Relaxed point defects in SnO2 (Pbcn)

Each is one defect in a periodic cell, named by the atoms that it adds and removes. Nearby atoms may have rearranged, and its site needn't be the most stable one. Unless it was free, the lattice is the bulk crystal's, which may come from another functional.

One O vacancy (O63Sn32, charge +1, atomic moments summing to 0.7 μB), loosely relaxed in r2SCAN:
95
Lattice="9.4267 5.7589 0 9.4267 -5.7589 0 0 5.7589 -10.5757" pbc="T T T"
Sn 9.427 5.757 -10.574
O 8.464 1.552 -9.671
O 8.122 4.423 -9.669
O 3.332 4.497 -9.72
O 12.81 4.452 -9.695
O 3.657 7.32 -9.682
O 8.399 7.323 -9.702
O 13.113 7.345 -9.701
O 8.111 10.207 -9.718
O 6.003 3.132 -8.815
O 10.746 3.08 -8.801
O 15.433 3.134 -8.829
O 5.772 6.021 -8.83
O 10.505 6.009 -8.817
O 15.232 6.017 -8.829
O 10.685 8.93 -8.822
Sn 4.73 1.812 -7.934
Sn 14.141 1.844 -7.934
Sn 9.376 1.942 -7.881
Sn 2.414 4.657 -7.895
Sn 7.041 4.739 -7.929
Sn 11.793 4.717 -7.925
Sn 16.508 4.704 -7.947
Sn 9.426 7.586 -7.931
O 8.509 0.196 -7.167
O 17.576 3.137 -7.056
O 3.443 3.109 -7.032
O 8.099 3.171 -7.016
O 12.878 3.154 -7.04
O 3.636 6.027 -7.04
O 8.346 6.018 -7.048
O 13.078 6.012 -7.044
O 10.772 -1.326 -6.152
O 5.768 1.554 -6.176
O 10.482 1.56 -6.2
O 15.169 1.576 -6.168
O 10.732 4.424 -6.182
O 6.008 4.455 -6.17
O 15.503 4.474 -6.169
O 10.461 7.319 -6.165
Sn 4.722 0.002 -5.287
Sn 9.444 0 -5.297
Sn 14.136 0.015 -5.275
Sn 2.353 2.862 -5.256
Sn 7.022 2.904 -5.263
Sn 11.801 2.884 -5.294
Sn 16.505 2.886 -5.301
Sn 9.421 5.76 -5.291
O 8.408 -1.565 -4.42
O 3.39 1.306 -4.4
O 8.088 1.309 -4.449
O 12.814 1.318 -4.407
O 3.68 4.19 -4.405
O 8.386 4.192 -4.424
O 13.114 4.199 -4.413
O 8.095 7.079 -4.418
O 10.705 2.602 -3.559
O 5.788 -0.258 -3.53
O 10.499 -0.257 -3.529
O 15.205 -0.255 -3.529
O 1.275 2.605 -3.505
O 5.983 2.616 -3.519
O 15.428 2.642 -3.533
O 10.493 5.495 -3.531
Sn 7.077 1.036 -2.656
Sn 16.472 1.068 -2.666
Sn 9.425 3.894 -2.683
Sn 9.422 -1.832 -2.645
Sn 2.354 1.028 -2.637
Sn 11.783 1.046 -2.644
Sn 4.705 3.927 -2.638
Sn 14.136 3.931 -2.644
O 3.636 -0.264 -1.758
O 13.062 -0.256 -1.752
O 3.425 2.612 -1.753
O 8.145 2.609 -1.773
O 12.849 2.628 -1.761
O 8.311 5.483 -1.821
O 8.171 -3.166 -1.735
O 8.342 -0.273 -1.75
O 5.733 -1.567 -0.869
O 10.448 -1.579 -0.869
O 15.162 -1.57 -0.874
O 6.038 1.312 -0.889
O 10.748 1.314 -0.88
O 15.497 1.302 -0.861
O 10.425 4.192 -0.901
O 1.362 1.257 -0.812
Sn 9.336 5.764 -0.113
Sn 7.068 -2.865 -0.001
Sn 11.794 -2.868 -0.007
Sn 4.706 0.02 -0.013
Sn 14.137 0.006 -0.004
Sn 7.069 2.868 -0.014
Sn 11.766 2.892 -0.012

One Sn vacancy (O64Sn31, charge -4), loosely relaxed in r2SCAN:
95
Lattice="9.4267 5.7589 0 9.4267 -5.7589 0 0 5.7589 -10.5757" pbc="T T T"
Sn 7.092 2.823 -10.551
Sn 4.739 5.746 -10.561
O 3.449 4.416 -9.672
O 12.787 4.436 -9.729
O 8.077 4.472 -9.718
O 3.731 7.329 -9.715
O 8.395 7.291 -9.694
O 13.081 7.331 -9.711
O 8.214 1.565 -9.585
O 8.12 10.103 -9.638
O 15.376 3.11 -8.797
O 5.934 3.169 -8.81
O 10.68 3.169 -8.833
O 5.807 5.998 -8.797
O 10.498 6.005 -8.809
O 15.141 5.988 -8.807
O 10.752 8.85 -8.792
O 10.702 0.378 -8.718
Sn 9.422 1.72 -8.058
Sn 2.332 4.724 -7.95
Sn 11.779 4.687 -7.953
Sn 16.527 4.708 -7.997
Sn 4.692 1.832 -7.946
Sn 14.131 1.811 -7.928
Sn 7.088 4.672 -7.933
Sn 9.42 7.596 -7.946
O 8.159 3.105 -7.06
O 8.358 5.999 -7.053
O 8.345 0.217 -7.018
O 3.431 3.133 -7.035
O 12.832 3.111 -7.041
O 17.567 3.106 -7.024
O 3.684 5.98 -7.032
O 13.044 6.01 -7.04
O 5.726 1.581 -6.161
O 15.165 1.577 -6.154
O 10.775 4.476 -6.169
O 15.474 4.46 -6.187
O 10.453 7.32 -6.174
O 10.762 -1.324 -6.141
O 10.395 1.603 -6.144
O 6.07 4.448 -6.147
Sn 9.436 0.004 -5.295
Sn 2.361 2.862 -5.291
Sn 7.122 2.872 -5.3
Sn 11.733 2.886 -5.28
Sn 16.494 2.895 -5.289
Sn 4.714 5.758 -5.29
Sn 9.42 5.754 -5.285
Sn 14.141 5.758 -5.29
O 8.403 -1.562 -4.407
O 3.381 1.298 -4.394
O 8.081 1.282 -4.412
O 12.786 1.31 -4.434
O 3.69 4.181 -4.427
O 8.46 4.154 -4.438
O 13.13 4.176 -4.421
O 8.093 7.082 -4.441
O 1.288 2.652 -3.556
O 10.511 5.541 -3.562
O 5.812 -0.252 -3.541
O 10.498 -0.241 -3.528
O 15.171 -0.222 -3.549
O 6.023 2.646 -3.54
O 15.424 2.624 -3.546
O 10.696 2.653 -3.52
Sn 4.724 3.947 -2.653
Sn 9.435 -1.838 -2.634
Sn 16.524 1.034 -2.631
Sn 2.328 1.05 -2.583
Sn 7.076 1.071 -2.627
Sn 11.768 1.086 -2.648
Sn 14.164 3.926 -2.635
Sn 9.433 4.038 -2.523
O 8.153 5.379 -1.863
O 8.103 -3.092 -1.789
O 3.715 -0.23 -1.774
O 8.358 -0.246 -1.772
O 13.048 -0.24 -1.784
O 3.479 2.648 -1.783
O 12.922 2.589 -1.771
O 8.175 2.589 -1.747
O 10.642 4.192 -0.996
O 10.736 -4.347 -0.941
O 5.774 -1.573 -0.87
O 15.125 -1.571 -0.866
O 10.461 -1.533 -0.887
O 6.068 1.321 -0.852
O 10.779 1.286 -0.863
O 15.407 1.342 -0.909
Sn 11.744 -2.941 -0.004
Sn 9.428 -0.001 -0.002
Sn 14.117 0.012 -0.02
Sn 7.112 2.94 -0.001
Sn 11.764 2.934 -0.03

One Sn vacancy (O64Sn31, charge -3, atomic moments summing to 0.8 μB), loosely relaxed in r2SCAN:
95
Lattice="9.4267 5.7589 0 9.4267 -5.7589 0 0 5.7589 -10.5757" pbc="T T T"
Sn 7.087 2.834 -10.556
Sn 4.736 5.75 -10.564
O 3.441 4.419 -9.677
O 12.79 4.438 -9.722
O 8.083 4.464 -9.713
O 3.726 7.329 -9.712
O 8.396 7.297 -9.695
O 13.085 7.329 -9.71
O 8.118 10.118 -9.658
O 8.218 1.557 -9.579
O 15.385 3.114 -8.804
O 5.948 3.161 -8.81
O 10.679 3.167 -8.829
O 5.805 6 -8.801
O 10.5 6.009 -8.811
O 15.153 5.991 -8.812
O 10.739 8.867 -8.801
O 10.71 0.398 -8.721
Sn 9.415 1.752 -8.03
Sn 16.525 4.709 -7.995
Sn 4.697 1.829 -7.945
Sn 14.136 1.816 -7.931
Sn 2.347 4.712 -7.946
Sn 7.084 4.681 -7.933
Sn 11.779 4.693 -7.949
Sn 9.422 7.594 -7.945
O 8.156 3.11 -7.052
O 8.359 6 -7.05
O 8.359 0.219 -7.032
O 3.431 3.128 -7.036
O 12.836 3.115 -7.045
O 17.568 3.111 -7.032
O 3.677 5.985 -7.037
O 13.048 6.01 -7.041
O 5.727 1.578 -6.162
O 10.414 1.594 -6.156
O 15.164 1.575 -6.156
O 6.065 4.448 -6.15
O 10.772 4.47 -6.164
O 15.478 4.461 -6.188
O 10.452 7.322 -6.172
O 10.765 -1.321 -6.149
Sn 9.435 0.001 -5.296
Sn 2.361 2.863 -5.287
Sn 7.105 2.873 -5.295
Sn 11.751 2.885 -5.285
Sn 16.494 2.894 -5.293
Sn 4.715 5.758 -5.29
Sn 9.421 5.756 -5.285
Sn 14.141 5.758 -5.29
O 8.404 -1.564 -4.409
O 3.377 1.296 -4.393
O 8.084 1.288 -4.416
O 12.791 1.309 -4.43
O 3.692 4.182 -4.425
O 8.441 4.164 -4.425
O 13.128 4.179 -4.419
O 8.09 7.079 -4.432
O 5.807 -0.253 -3.54
O 10.497 -0.242 -3.531
O 15.179 -0.227 -3.544
O 1.287 2.647 -3.548
O 6.019 2.643 -3.535
O 10.7 2.647 -3.529
O 15.424 2.63 -3.545
O 10.496 5.539 -3.549
Sn 9.433 -1.836 -2.636
Sn 2.33 1.048 -2.585
Sn 16.509 1.047 -2.635
Sn 7.076 1.065 -2.631
Sn 11.772 1.077 -2.648
Sn 4.72 3.942 -2.65
Sn 14.158 3.93 -2.636
Sn 9.44 4.005 -2.552
O 8.145 5.358 -1.859
O 8.117 -3.109 -1.78
O 8.356 -0.251 -1.769
O 3.703 -0.234 -1.769
O 13.051 -0.242 -1.78
O 3.47 2.644 -1.777
O 8.176 2.591 -1.752
O 12.907 2.597 -1.77
O 10.636 4.202 -1.001
O 10.737 -4.364 -0.921
O 5.771 -1.571 -0.871
O 15.131 -1.571 -0.869
O 10.46 -1.539 -0.885
O 6.066 1.32 -0.858
O 10.772 1.294 -0.868
O 15.415 1.338 -0.905
Sn 11.751 -2.931 -0.001
Sn 9.428 -0.001 -0.002
Sn 14.12 0.008 -0.017
Sn 7.104 2.93 -0.004
Sn 11.769 2.924 -0.024

One interstitial O atom (O65Sn32, charge -2), loosely relaxed in r2SCAN:
97
Lattice="9.4267 5.7589 0 9.4267 -5.7589 0 0 5.7589 -10.5757" pbc="T T T"
Sn 9.353 0.094 -10.552
Sn 4.755 5.72 -10.572
Sn 7.238 2.724 -10.475
Sn 11.612 2.776 -10.523
O 9.285 2.197 -10.214
O 12.727 4.416 -9.769
O 3.392 4.451 -9.697
O 8.077 4.481 -9.685
O 3.701 7.312 -9.707
O 8.407 7.286 -9.714
O 13.093 7.348 -9.728
O 8.207 10.055 -9.733
O 7.738 0.926 -9.143
O 10.476 0.222 -8.802
O 6.003 3.121 -8.81
O 15.464 3.138 -8.83
O 5.796 6.017 -8.811
O 10.509 6.001 -8.814
O 10.753 8.868 -8.798
O 14.874 5.798 -8.715
O 10.865 3.084 -8.607
Sn 9.35 1.8 -8.011
Sn 14.155 1.867 -7.956
Sn 16.569 4.86 -8.037
Sn 9.425 7.594 -7.952
Sn 4.699 1.824 -7.949
Sn 2.365 4.722 -7.932
Sn 7.07 4.715 -7.93
Sn 11.847 4.73 -7.932
O 17.593 3.167 -7.101
O 3.652 6.037 -7.055
O 3.464 3.16 -7.046
O 8.159 3.152 -7.044
O 12.982 3.213 -6.984
O 8.363 6.018 -7.046
O 12.976 6.105 -6.965
O 8.409 0.221 -6.9
O 5.769 1.56 -6.188
O 10.47 1.603 -6.183
O 15.201 1.564 -6.194
O 6.053 4.451 -6.158
O 15.518 4.478 -6.223
O 10.445 7.357 -6.164
O 10.81 -1.297 -6.144
O 10.795 4.488 -6.148
Sn 16.534 2.912 -5.355
Sn 9.5 0.037 -5.253
Sn 14.151 0.018 -5.298
Sn 2.38 2.875 -5.297
Sn 7.089 2.878 -5.292
Sn 11.795 2.902 -5.304
Sn 14.177 5.73 -5.313
Sn 9.444 5.771 -5.292
O 8.44 -1.562 -4.425
O 3.451 1.33 -4.42
O 12.811 1.32 -4.425
O 8.143 1.352 -4.384
O 3.702 4.198 -4.422
O 8.407 4.211 -4.405
O 13.138 4.204 -4.385
O 8.1 7.083 -4.443
O 5.853 -0.265 -3.559
O 15.402 2.608 -3.611
O 15.217 -0.257 -3.543
O 10.536 -0.248 -3.511
O 1.313 2.618 -3.534
O 6.002 2.628 -3.539
O 10.718 2.65 -3.533
O 10.524 5.522 -3.541
Sn 9.434 -1.841 -2.656
Sn 2.447 1.035 -2.671
Sn 7.096 1.059 -2.651
Sn 16.476 1.07 -2.676
Sn 11.793 1.084 -2.645
Sn 4.702 3.919 -2.64
Sn 14.226 3.917 -2.622
Sn 9.442 3.964 -2.629
O 8.061 -3.087 -1.861
O 3.751 -0.269 -1.79
O 8.385 -0.238 -1.774
O 13.089 -0.218 -1.799
O 8.145 2.644 -1.774
O 12.867 2.649 -1.768
O 8.353 5.552 -1.77
O 3.419 2.645 -1.745
O 15.178 -1.567 -0.888
O 10.504 -1.529 -0.928
O 1.547 1.078 -0.907
O 6.06 1.294 -0.889
O 10.76 1.322 -0.881
O 15.492 1.278 -0.86
O 10.428 4.202 -0.86
O 5.804 -1.637 -0.83
Sn 9.443 -0.019 -0.002
Sn 14.087 -0.027 -0.013
Sn 7.073 2.854 -0.004
Sn 11.771 2.911 -0.015

One interstitial O atom (O65Sn32, charge -1, atomic moments summing to 0.9 μB), loosely relaxed in r2SCAN:
97
Lattice="9.4267 5.7589 0 9.4267 -5.7589 0 0 5.7589 -10.5757" pbc="T T T"
Sn 11.76 2.821 -10.561
Sn 4.757 5.729 -10.571
Sn 9.44 5.734 -10.572
Sn 7.12 2.801 -10.497
O 9.082 1.941 -10.215
O 8.1 4.44 -9.671
O 12.785 4.428 -9.739
O 3.359 4.474 -9.723
O 3.724 7.317 -9.701
O 8.428 7.323 -9.718
O 13.12 7.328 -9.712
O 8.13 10.221 -9.739
O 7.576 1.319 -8.998
O 10.458 0.22 -8.801
O 15.477 3.139 -8.826
O 5.871 3.253 -8.815
O 5.826 6.046 -8.825
O 10.514 6.002 -8.819
O 10.73 8.884 -8.822
O 10.793 3.103 -8.734
O 14.988 5.845 -8.724
Sn 9.361 1.825 -7.977
Sn 16.549 4.781 -7.965
Sn 4.714 1.837 -7.934
Sn 14.175 1.853 -7.944
Sn 2.365 4.72 -7.933
Sn 7.064 4.72 -7.918
Sn 11.824 4.712 -7.937
Sn 9.44 7.587 -7.943
O 17.595 3.146 -7.079
O 3.665 6.023 -7.063
O 3.437 3.144 -7.048
O 8.175 3.188 -7.01
O 12.933 3.171 -7.023
O 8.366 6.024 -7.047
O 13.011 6.067 -6.999
O 8.405 0.208 -6.948
O 5.776 1.557 -6.184
O 10.467 1.59 -6.189
O 15.203 1.561 -6.181
O 15.5 4.447 -6.192
O 10.787 4.465 -6.162
O 10.46 7.345 -6.165
O 10.799 -1.299 -6.15
O 6.049 4.451 -6.146
Sn 9.486 0.024 -5.261
Sn 14.154 0.014 -5.293
Sn 2.376 2.882 -5.292
Sn 7.089 2.88 -5.286
Sn 11.798 2.887 -5.306
Sn 16.534 2.891 -5.319
Sn 14.17 5.736 -5.312
Sn 9.449 5.765 -5.295
O 8.437 -1.565 -4.421
O 3.448 1.332 -4.431
O 8.141 1.339 -4.391
O 12.814 1.312 -4.427
O 3.704 4.199 -4.418
O 8.408 4.21 -4.412
O 13.133 4.196 -4.403
O 8.118 7.078 -4.427
O 5.841 -0.264 -3.556
O 15.405 2.597 -3.59
O 10.534 -0.262 -3.511
O 15.228 -0.248 -3.534
O 1.316 2.617 -3.529
O 6.015 2.627 -3.535
O 10.726 2.624 -3.542
O 10.54 5.507 -3.548
Sn 2.448 1.034 -2.686
Sn 16.505 1.061 -2.658
Sn 4.728 3.931 -2.651
Sn 9.444 3.935 -2.666
Sn 9.433 -1.847 -2.65
Sn 7.095 1.052 -2.647
Sn 11.804 1.061 -2.646
Sn 14.205 3.916 -2.643
O 8.049 -3.068 -1.842
O 3.734 -0.265 -1.788
O 8.39 -0.241 -1.763
O 13.087 -0.243 -1.775
O 3.46 2.639 -1.765
O 8.158 2.639 -1.767
O 12.88 2.628 -1.767
O 8.39 5.525 -1.789
O 5.784 -1.61 -0.855
O 10.456 -1.606 -0.876
O 15.19 -1.567 -0.887
O 1.538 1.167 -0.909
O 6.07 1.302 -0.882
O 10.779 1.291 -0.875
O 15.496 1.276 -0.861
O 10.473 4.153 -0.903
Sn 0.068 -0.014 -0.046
Sn 14.128 -0.022 -0.006
Sn 7.089 2.877 -0.005
Sn 11.801 2.87 -0.005

One interstitial Sn atom (O64Sn33, charge +4), loosely relaxed in r2SCAN:
97
Lattice="9.4267 5.7589 0 9.4267 -5.7589 0 0 5.7589 -10.5757" pbc="T T T"
O 3.398 4.537 -9.765
O 8.325 1.626 -9.686
O 8.096 4.435 -9.731
O 12.868 4.466 -9.697
O 8.341 7.248 -9.681
O 13.117 7.335 -9.704
O 3.738 7.383 -9.7
O 8.273 10.226 -9.562
O 10.504 0.339 -8.941
O 10.753 3.138 -8.864
O 10.473 5.889 -8.856
O 15.276 6.007 -8.934
O 15.497 3.096 -8.826
O 5.666 5.869 -8.767
O 10.702 8.713 -8.804
O 5.827 3.206 -8.746
Sn 9.463 1.914 -7.972
Sn 4.245 4.518 -7.973
Sn 7.236 4.701 -7.951
Sn 4.738 1.601 -7.936
Sn 14.138 1.922 -7.913
Sn 0.504 4.522 -7.911
Sn 11.8 4.672 -7.942
Sn 16.366 4.705 -7.934
Sn 9.433 7.354 -7.948
O 8.508 0.11 -7.116
O 3.465 2.957 -7.086
O 8.103 3.091 -7.059
O 8.349 8.966 -7.142
O 12.851 3.142 -7.018
O 13.123 5.895 -7.028
O 13.101 0.342 -6.944
O 8.321 6.006 -6.947
O 5.902 4.469 -6.324
O 5.827 1.492 -6.201
O 10.436 1.623 -6.183
O 15.276 1.628 -6.201
O 15.505 4.437 -6.154
O 10.731 4.463 -6.188
O 10.483 7.334 -6.182
O 10.774 -1.224 -6.12
Sn 2.375 2.943 -5.305
Sn 7.03 2.923 -5.288
Sn 11.763 2.937 -5.265
Sn 16.578 2.929 -5.262
Sn 4.732 0.016 -5.231
Sn 14.199 0.176 -5.172
Sn 9.483 5.789 -5.219
Sn 9.496 0.14 -5.139
O 3.404 1.365 -4.455
O 3.747 4.244 -4.474
O 8.444 -1.504 -4.421
O 8.081 1.363 -4.427
O 12.818 1.404 -4.372
O 8.382 4.224 -4.426
O 13.111 4.224 -4.404
O 8.158 7.13 -4.396
O 5.995 2.623 -3.554
O 15.433 2.627 -3.561
O 1.31 2.657 -3.567
O 5.813 -0.259 -3.516
O 10.556 -0.243 -3.474
O 10.677 2.617 -3.538
O 5.865 5.498 -3.539
O 10.518 5.505 -3.494
Sn 2.378 1.097 -2.699
Sn 7.086 1.06 -2.654
Sn 16.512 1.088 -2.654
Sn 4.739 3.934 -2.672
Sn 14.147 3.917 -2.661
Sn 9.448 -1.843 -2.648
Sn 11.793 1.095 -2.612
Sn 9.434 3.932 -2.637
O 8.355 -0.261 -1.791
O 13.082 -0.253 -1.814
O 3.613 -0.242 -1.833
O 3.498 2.616 -1.771
O 8.181 2.62 -1.753
O 8.311 5.499 -1.77
O 8.166 -3.134 -1.746
O 12.864 2.654 -1.742
O 10.783 -4.352 -0.939
O 5.725 -1.504 -0.887
O 10.488 -1.535 -0.905
O 15.22 -1.534 -0.883
O 6.091 1.366 -0.883
O 10.769 1.361 -0.853
O 15.441 1.368 -0.912
O 10.428 4.242 -0.836
Sn 4.677 0.143 -0.172
Sn 9.407 -5.585 -0.135
Sn 9.438 0.015 -0.079
Sn 14.118 0.03 -0.089
Sn 7.018 -2.832 -0.045
Sn 11.839 -2.82 -0.043
Sn 7.143 2.923 -0.021
Sn 11.8 2.941 -0.005

One interstitial Sn atom (O64Sn33, charge +2), loosely relaxed in r2SCAN:
97
Lattice="9.4267 5.7589 0 9.4267 -5.7589 0 0 5.7589 -10.5757" pbc="T T T"
Sn 7.014 8.618 -10.563
Sn 6.613 2.803 -10.503
Sn 9.464 11.292 -10.506
O 8.138 4.327 -9.812
O 8.31 1.507 -9.671
O 3.394 4.467 -9.693
O 13.198 7.382 -9.724
O 8.048 10.159 -9.668
O 12.853 4.529 -9.607
O 3.733 7.285 -9.649
O 8.34 7.351 -9.648
O 10.662 3.059 -8.937
O 10.466 6.004 -8.859
O 10.704 8.903 -8.86
O 10.478 0.224 -8.787
O 15.358 3.153 -8.816
O 5.843 6.014 -8.837
O 15.259 6.079 -8.842
O 5.9 3.199 -8.708
Sn 4.672 1.799 -7.872
Sn 14.174 1.813 -7.877
Sn 2.375 4.686 -7.912
Sn 7.096 4.733 -7.909
Sn 11.728 4.732 -7.899
Sn 16.439 4.697 -7.906
Sn 9.436 7.619 -7.907
Sn 9.434 1.738 -7.797
O 8.154 3.122 -7.078
O 12.776 3.094 -7.107
O 3.66 5.996 -7.052
O 8.376 6.019 -7.05
O 8.318 0.226 -7.014
O 3.413 3.119 -7.029
O 17.542 3.132 -7.045
O 13.056 5.988 -7.038
O 10.734 -1.335 -6.167
O 5.756 1.552 -6.157
O 6.062 4.444 -6.161
O 10.704 4.399 -6.177
O 15.416 4.419 -6.16
O 10.479 7.307 -6.169
O 10.506 1.524 -6.129
O 15.19 1.55 -6.138
Sn 4.715 0.015 -5.276
Sn 9.431 -0.002 -5.288
Sn 2.354 2.878 -5.276
Sn 7.082 2.877 -5.3
Sn 11.805 2.877 -5.289
Sn 16.485 2.878 -5.286
Sn 4.72 5.741 -5.302
Sn 9.43 5.757 -5.289
O 8.358 -1.528 -4.446
O 3.372 1.309 -4.416
O 8.129 1.331 -4.407
O 12.875 1.337 -4.415
O 3.681 4.204 -4.419
O 8.382 4.207 -4.408
O 13.101 4.204 -4.436
O 8.16 7.116 -4.398
O 10.544 -0.228 -3.562
O 5.776 -0.241 -3.525
O 15.234 -0.231 -3.538
O 1.28 2.634 -3.498
O 6.024 2.636 -3.548
O 10.747 2.623 -3.532
O 15.517 2.663 -3.467
O 10.484 5.494 -3.526
Sn 9.43 -1.74 -2.777
Sn 2.338 1.02 -2.667
Sn 16.562 1.024 -2.676
Sn 7.059 1.069 -2.663
Sn 11.85 1.059 -2.67
Sn 9.425 3.893 -2.67
Sn 14.118 3.942 -2.697
Sn 4.768 3.958 -2.706
O 3.539 2.555 -1.879
O 8.383 -0.228 -1.788
O 12.933 2.601 -1.758
O 3.594 -0.26 -1.74
O 13.033 -0.321 -1.734
O 8.155 2.612 -1.717
O 8.395 5.508 -1.716
O 8.207 -3.063 -1.631
O 15.442 1.233 -0.966
O 5.703 -1.53 -0.925
O 10.559 -1.505 -0.908
O 6.04 1.288 -0.882
O 10.812 1.356 -0.91
O 10.523 4.161 -0.931
O 10.734 -4.339 -0.766
O 15.077 -1.634 -0.843
Sn 12.276 -2.798 -0.08
Sn 9.401 0.218 -0.071
Sn 9.446 -2.885 0
Sn 4.717 -0.004 0
Sn 14.146 0.004 -0.001
Sn 11.849 2.895 -0.013

One interstitial Sn atom (O64Sn33, charge +3, atomic moments summing to 0.9 μB), relaxed in r2SCAN:
97
Lattice="9.4267 5.7589 0 9.4267 -5.7589 0 0 5.7589 -10.5757" pbc="T T T"
Sn 7.014 8.618 -10.563
Sn 6.611 2.807 -10.507
Sn 9.461 11.29 -10.505
O 8.134 4.321 -9.816
O 8.308 1.509 -9.675
O 3.393 4.467 -9.693
O 13.203 7.382 -9.727
O 8.046 10.159 -9.667
O 12.844 4.524 -9.612
O 3.735 7.285 -9.649
O 8.341 7.346 -9.649
O 10.658 3.053 -8.942
O 10.464 5.998 -8.862
O 10.704 8.901 -8.861
O 10.473 0.224 -8.792
O 15.359 3.149 -8.817
O 5.843 6.01 -8.838
O 15.257 6.074 -8.844
O 5.907 3.194 -8.713
Sn 4.672 1.798 -7.873
Sn 14.174 1.811 -7.875
Sn 2.375 4.685 -7.912
Sn 7.095 4.732 -7.907
Sn 11.73 4.732 -7.898
Sn 16.437 4.694 -7.904
Sn 9.436 7.618 -7.907
Sn 9.432 1.735 -7.796
O 8.154 3.119 -7.082
O 12.773 3.092 -7.111
O 3.66 5.995 -7.054
O 8.378 6.015 -7.052
O 8.319 0.223 -7.016
O 3.413 3.118 -7.031
O 17.542 3.13 -7.044
O 13.057 5.986 -7.04
O 10.734 -1.335 -6.168
O 5.755 1.551 -6.159
O 6.063 4.441 -6.161
O 10.704 4.398 -6.18
O 15.417 4.418 -6.158
O 10.478 7.306 -6.169
O 10.505 1.523 -6.132
O 15.189 1.548 -6.137
Sn 4.715 0.015 -5.275
Sn 9.431 -0.002 -5.288
Sn 2.354 2.878 -5.278
Sn 7.082 2.876 -5.298
Sn 11.805 2.877 -5.29
Sn 16.485 2.878 -5.285
Sn 4.72 5.74 -5.302
Sn 9.431 5.757 -5.288
O 8.359 -1.527 -4.443
O 3.371 1.313 -4.416
O 8.129 1.332 -4.407
O 12.873 1.337 -4.417
O 3.682 4.205 -4.417
O 8.384 4.208 -4.408
O 13.101 4.207 -4.438
O 8.16 7.116 -4.396
O 10.544 -0.227 -3.561
O 5.776 -0.24 -3.523
O 15.234 -0.231 -3.536
O 1.281 2.636 -3.494
O 6.024 2.637 -3.545
O 10.748 2.626 -3.532
O 15.519 2.664 -3.463
O 10.484 5.498 -3.524
Sn 9.432 -1.738 -2.778
Sn 2.34 1.022 -2.67
Sn 16.561 1.023 -2.678
Sn 7.061 1.07 -2.663
Sn 11.851 1.062 -2.672
Sn 9.426 3.895 -2.67
Sn 14.116 3.943 -2.699
Sn 4.767 3.959 -2.705
O 3.532 2.56 -1.871
O 8.39 -0.228 -1.784
O 12.932 2.605 -1.758
O 3.594 -0.255 -1.739
O 13.035 -0.318 -1.733
O 8.156 2.614 -1.716
O 8.398 5.516 -1.714
O 8.209 -3.057 -1.629
O 15.449 1.236 -0.962
O 5.702 -1.529 -0.927
O 10.561 -1.509 -0.903
O 6.043 1.287 -0.883
O 10.815 1.356 -0.91
O 10.522 4.166 -0.929
O 10.736 -4.329 -0.761
O 15.077 -1.632 -0.843
Sn 12.27 -2.804 -0.075
Sn 9.405 0.221 -0.072
Sn 9.441 -2.883 -0.001
Sn 4.718 -0.003 0
Sn 14.145 0.002 0
Sn 11.849 2.895 -0.013

O in place of one Sn atom (O65Sn31, charge +2), loosely relaxed in r2SCAN:
96
Lattice="9.4267 5.7589 0 9.4267 -5.7589 0 0 5.7589 -10.5757" pbc="T T T"
Sn 14.129 5.765 -10.574
Sn 18.729 5.802 -10.557
Sn 11.764 8.661 -10.562
O 8.291 1.552 -9.762
O 8.049 10.139 -9.783
O 3.281 4.528 -9.668
O 8.1 4.474 -9.725
O 3.571 7.325 -9.667
O 8.375 7.296 -9.691
O 13.131 7.345 -9.681
O 12.69 4.426 -9.646
O 5.72 6.071 -8.864
O 15.369 3.121 -8.848
O 6.086 3.158 -8.765
O 10.498 6.003 -8.812
O 15.209 5.992 -8.821
O 10.738 8.849 -8.786
O 10.297 3.18 -8.611
O 9.994 0 -8.409
Sn 16.518 4.655 -8.02
Sn 7.042 4.849 -8.028
Sn 4.774 1.857 -7.937
Sn 14.081 1.857 -7.93
O 9.427 2.461 -7.932
Sn 9.429 7.582 -7.932
Sn 2.337 4.655 -7.848
Sn 11.817 4.848 -7.837
O 8.861 -0.001 -7.456
O 8.561 3.199 -7.249
O 17.543 3.09 -7.081
O 12.763 3.153 -7.104
O 8.358 6.006 -7.053
O 3.484 3.119 -7.02
O 3.648 5.992 -7.046
O 13.14 6.069 -7.002
O 5.859 1.568 -6.2
O 15.15 1.589 -6.184
O 6.168 4.428 -6.218
O 15.576 4.529 -6.198
O 10.481 7.297 -6.173
O 10.809 -1.377 -6.084
O 10.55 1.56 -6.093
O 10.761 4.477 -6.138
Sn 4.784 0.015 -5.266
Sn 9.553 0.042 -5.306
Sn 2.401 2.822 -5.263
Sn 11.786 2.883 -5.26
Sn 16.52 2.902 -5.304
Sn 4.729 5.766 -5.292
Sn 9.422 5.776 -5.273
Sn 7.03 2.891 -5.195
O 8.451 -1.533 -4.471
O 8.075 1.262 -4.505
O 8.442 4.137 -4.461
O 3.42 1.28 -4.384
O 12.856 1.321 -4.373
O 3.744 4.165 -4.434
O 13.159 4.182 -4.447
O 8.093 7.076 -4.431
O 15.431 2.629 -3.56
O 5.818 5.471 -3.558
O 5.814 -0.289 -3.519
O 10.533 -0.263 -3.495
O 1.301 2.595 -3.508
O 5.984 2.589 -3.502
O 10.73 2.64 -3.48
O 10.483 5.488 -3.52
Sn 9.43 -1.837 -2.676
Sn 7.092 1.008 -2.655
Sn 16.487 1.058 -2.664
Sn 2.337 1.006 -2.635
Sn 11.799 1.056 -2.625
Sn 4.716 3.933 -2.645
Sn 9.427 3.922 -2.612
Sn 14.142 3.901 -2.645
O 8.135 -3.124 -1.803
O 3.615 -0.291 -1.77
O 8.373 -0.272 -1.768
O 3.45 2.585 -1.79
O 8.132 2.592 -1.78
O 8.324 5.495 -1.793
O 13.039 -0.291 -1.731
O 12.857 2.626 -1.727
O 15.114 -1.596 -0.856
O 6.009 1.279 -0.907
O 10.764 1.316 -0.858
O 15.427 1.321 -0.917
O 10.781 -4.496 -0.783
O 5.701 -1.575 -0.844
O 10.416 -1.623 -0.827
O 10.407 4.227 -0.818
Sn 11.831 -2.869 -0.098
Sn 7.071 -2.876 -0.028
Sn 4.647 0.013 -0.023
Sn 9.435 0.017 -0.016
Sn 7.029 2.82 -0.026
